Relaxed structures from a DFT study of the aqueous equilibrium [In(H2O)6]³⁺ + C10H8N2 ⇌ [In(C10H8N2)(H2O)4]³⁺ + 2 H2O; ligand, in any protonation state: 2,2′-bipyridine

They can include metastable forms and fragments. Learned potentials proposed many of the starting structures.

A dissolved species (10 C, 16 H, 1 In, 2 N and 4 O atoms, charge +3, singlet), relaxed in B3LYP-D4 in a continuum of water:
33
pbc="F F F"
In 0.91 -0.224 -1.098
N -0.193 -1.252 0.522
C -0.142 -2.576 0.735
C -0.852 -3.173 1.772
C -1.626 -2.359 2.6
C -1.671 -0.984 2.37
C -0.938 -0.445 1.309
C -0.931 1.009 0.989
C -1.657 1.948 1.726
C -1.593 3.295 1.366
C -0.808 3.681 0.279
C -0.111 2.697 -0.417
N -0.179 1.405 -0.062
H 0.482 -3.156 0.054
H -0.792 -4.252 1.921
H -2.196 -2.79 3.426
H -2.272 -0.344 3.013
H -2.266 1.639 2.573
H -2.155 4.036 1.937
H -0.732 4.723 -0.032
H 0.519 2.939 -1.274
O 1.923 -2.032 -1.875
O 1.909 1.068 -2.589
O 2.751 0.08 0.132
O -0.686 -0.566 -2.618
H 3.048 -0.706 0.624
H 1.316 1.618 -3.133
H 1.654 -2.31 -2.769
H -0.384 -0.601 -3.543
H 2.896 -1.991 -1.881
H -1.229 -1.362 -2.48
H 2.479 0.585 -3.214
H 3.526 0.399 -0.361

A dissolved species (10 C, 18 H, 1 In, 2 N and 5 O atoms, charge +3, singlet), relaxed in B3LYP-D4 in a continuum of water:
36
pbc="F F F"
In 0.063 -1.145 0.636
N 1.279 0.644 0.103
C 2.563 0.787 0.467
C 3.304 1.908 0.107
C 2.681 2.9 -0.65
C 1.347 2.743 -1.024
C 0.657 1.592 -0.632
C -0.763 1.343 -0.997
C -1.519 2.239 -1.76
C -2.842 1.924 -2.068
C -3.387 0.722 -1.613
C -2.58 -0.123 -0.856
N -1.311 0.192 -0.562
H 2.998 -0.019 1.058
H 4.346 1.992 0.419
H 3.228 3.795 -0.953
H 0.853 3.511 -1.616
H -1.086 3.173 -2.114
H -3.441 2.616 -2.663
H -4.416 0.438 -1.834
H -2.949 -1.076 -0.472
O -1.51 -0.419 2.215
O 1.155 -1.038 2.666
O -1.042 -3.02 1.024
O 1.939 -2.46 0.462
O 0.11 -2.038 -1.535
H 0.983 -0.227 3.175
H -0.757 -2.238 -1.927
H -2.449 -0.496 1.977
H -1.313 -3.152 1.949
H 2.523 -2.385 1.236
H 0.65 -2.831 -1.687
H 1.758 -3.411 0.361
H -0.584 -3.835 0.753
H -1.434 -0.834 3.09
H 0.947 -1.774 3.267

A dissolved species (10 C, 16 H, 1 In, 2 N and 4 O atoms, charge +3, singlet), relaxed in B3LYP-D4 in a continuum of water:
33
pbc="F F F"
In 0.877 0.992 0.588
N 0.852 -1.135 -0.04
C 1.91 -1.954 0.047
C 1.839 -3.282 -0.365
C 0.63 -3.752 -0.879
C -0.464 -2.891 -0.967
C -0.329 -1.569 -0.535
C -1.444 -0.584 -0.595
C -2.713 -0.906 -1.083
C -3.704 0.076 -1.105
C -3.415 1.36 -0.642
C -2.132 1.618 -0.168
N -1.187 0.666 -0.152
H 2.827 -1.531 0.458
H 2.716 -3.924 -0.282
H 0.534 -4.787 -1.214
H -1.409 -3.253 -1.368
H -2.933 -1.909 -1.442
H -4.699 -0.166 -1.484
H -4.163 2.153 -0.643
H -1.841 2.6 0.208
O 0.346 0.527 2.703
O 2.97 1.026 1.298
O 1.647 1.69 -1.388
O 0.583 3.121 1.114
H -0.486 0.925 3.014
H 1.021 0.758 3.366
H 3.275 1.905 1.587
H 3.63 0.71 0.656
H 0.995 2.133 -1.959
H 2.419 2.281 -1.351
H 1.094 3.754 0.578
H 0.755 3.347 2.045

A dissolved species (10 C, 16 H, 1 In, 2 N and 4 O atoms, charge +3, singlet), relaxed in B3LYP-D4 in a continuum of water:
33
pbc="F F F"
In 1.412 0.15 -0.267
N -0.468 1.288 0.007
C -0.547 2.626 -0.054
C -1.758 3.29 0.117
C -2.904 2.53 0.356
C -2.809 1.139 0.418
C -1.564 0.531 0.238
C -1.372 -0.944 0.289
C -2.422 -1.835 0.522
C -2.159 -3.205 0.559
C -0.855 -3.662 0.364
C 0.147 -2.724 0.135
N -0.117 -1.409 0.101
H 0.384 3.161 -0.245
H -1.793 4.379 0.062
H -3.872 3.015 0.495
H -3.698 0.54 0.604
H -3.437 -1.472 0.674
H -2.973 -3.909 0.741
H -0.61 -4.724 0.387
H 1.184 -3.021 -0.026
O 2.71 1.909 -0.624
O 2.022 0.236 1.875
O 1.146 0.073 -2.485
O 3.112 -1.223 -0.616
H 3.412 2.049 0.036
H 3.144 1.931 -1.496
H 1.66 0.991 2.371
H 2.982 0.241 2.036
H 0.874 0.91 -2.901
H 1.922 -0.236 -2.984
H 3.292 -1.861 0.098
H 3.955 -0.765 -0.788

A dissolved species with 12 outer waters (10 C, 40 H, 1 In, 2 N and 16 O atoms, charge +3, singlet), relaxed in B3LYP-D4 in a continuum of water:
69
pbc="F F F"
In -0.977 0.032 0.318
N -2.809 1.319 0.446
C -2.763 2.659 0.455
C -3.919 3.43 0.548
C -5.147 2.773 0.636
C -5.185 1.379 0.624
C -3.987 0.664 0.525
C -3.938 -0.824 0.497
C -5.086 -1.619 0.563
C -4.956 -3.007 0.529
C -3.687 -3.577 0.429
C -2.585 -2.728 0.366
N -2.719 -1.396 0.399
H -1.773 3.11 0.387
H -3.848 4.518 0.552
H -6.076 3.341 0.712
H -6.139 0.86 0.692
H -6.073 -1.167 0.64
H -5.846 -3.638 0.58
H -3.544 -4.658 0.399
H -1.567 -3.114 0.288
O 0.38 1.735 0.271
O -0.888 -0.097 2.529
O -1.051 0.011 -1.869
O 0.522 -1.581 0.219
H 0.942 1.901 1.079
H 1.006 1.805 -0.502
H -0.749 0.778 2.999
H -0.153 -0.695 2.815
H -1.129 0.927 -2.264
H -0.265 -0.417 -2.318
H 0.769 -1.862 1.137
H 1.371 -1.265 -0.194
O 5.355 -1.417 -0.814
H 5.622 -1.286 0.124
H 5.518 -2.355 -0.996
O 1.988 2.147 2.372
H 2.589 2.9 2.269
H 2.55 1.33 2.314
O -0.409 2.24 3.673
H 0.523 2.302 3.358
H -0.357 2.21 4.64
O 1.081 -1.003 -3.092
H 0.993 -1.915 -3.464
H 1.77 -1.041 -2.395
O -1.121 2.414 -3.022
H -0.283 2.261 -3.516
H -0.915 3.113 -2.383
O 1.212 -1.775 2.825
H 2.059 -1.279 2.68
H 1.407 -2.518 3.415
O 3.231 -0.208 1.965
H 3.045 -0.33 1.009
H 4.194 -0.394 2.053
O 2.25 1.958 -1.629
H 2.819 2.737 -1.528
H 1.972 1.929 -2.578
O 1.247 1.516 -4.111
H 1.712 1.65 -4.951
H 1.217 0.54 -3.952
O 0.721 -3.493 -4.162
H 1.529 -3.903 -4.51
H 0.384 -4.132 -3.513
O 2.768 -0.609 -0.852
H 3.704 -0.931 -0.919
H 2.751 0.341 -1.118
O 5.928 -0.856 1.879
H 6.586 -0.154 2.006
H 6.232 -1.589 2.438

A dissolved species with 12 outer waters (10 C, 42 H, 1 In, 2 N and 17 O atoms, charge +3, singlet), relaxed in B3LYP-D4 in a continuum of water:
72
pbc="F F F"
In -0.085 1.046 0.255
N 0.602 3.068 -0.495
C 1.676 3.687 0.014
C 2.104 4.925 -0.456
C 1.382 5.527 -1.488
C 0.265 4.878 -2.011
C -0.109 3.634 -1.491
C -1.286 2.877 -1.99
C -2.097 3.34 -3.033
C -3.185 2.57 -3.442
C -3.441 1.355 -2.806
C -2.591 0.955 -1.778
N -1.551 1.702 -1.388
H 2.204 3.175 0.818
H 2.982 5.399 -0.018
H 1.684 6.499 -1.885
H -0.306 5.339 -2.814
H -1.887 4.288 -3.523
H -3.826 2.92 -4.253
H -4.279 0.72 -3.095
H -2.745 0.015 -1.25
O -2.203 1.33 1.333
O 0.347 1.973 2.282
O -0.459 -0.957 1.092
O 2.165 0.608 0.451
O 0.575 -0.098 -1.625
H -0.267 1.679 3.001
H -0.081 -0.554 -2.225
H -2.807 0.616 1.044
H -0.277 -1.096 2.068
H 2.555 0.785 1.343
H 1.269 -0.765 -1.433
H 2.392 -0.317 0.204
H -0.128 -1.768 0.618
H -2.129 1.196 2.306
H 1.26 1.802 2.623
O -1.482 0.908 3.943
H -1.726 1.221 4.827
H -1.026 0.038 4.05
O -3.831 -5.079 -2.259
H -4.672 -4.803 -2.657
H -4.086 -5.705 -1.562
O -0.056 -1.379 3.678
H 0.922 -1.381 3.861
H -0.387 -2.244 3.965
O 3.711 -2.557 1.853
H 3.691 -3.524 1.912
H 3.27 -2.342 0.997
O 2.455 -1.925 -0.561
H 3.061 -2.246 -1.275
H 1.694 -2.548 -0.513
O -3.182 -1.337 0.669
H -3.658 -1.785 1.384
H -2.241 -1.312 0.954
O -2.276 -2.98 -1.408
H -2.866 -3.724 -1.678
H -2.761 -2.455 -0.732
O 2.623 -1.273 3.956
H 3.031 -1.799 3.215
H 3.041 -1.583 4.774
O -1.083 -1.397 -3.262
H -1.57 -2.006 -2.65
H -0.555 -1.979 -3.83
O 2.845 1.228 2.985
H 2.859 0.366 3.474
H 3.613 1.742 3.275
O 4.136 -2.788 -2.533
H 4.312 -2.103 -3.197
H 5.013 -3.038 -2.202
O 0.111 -3.263 -0.17
H -0.747 -3.288 -0.671
H 0.09 -4.016 0.439
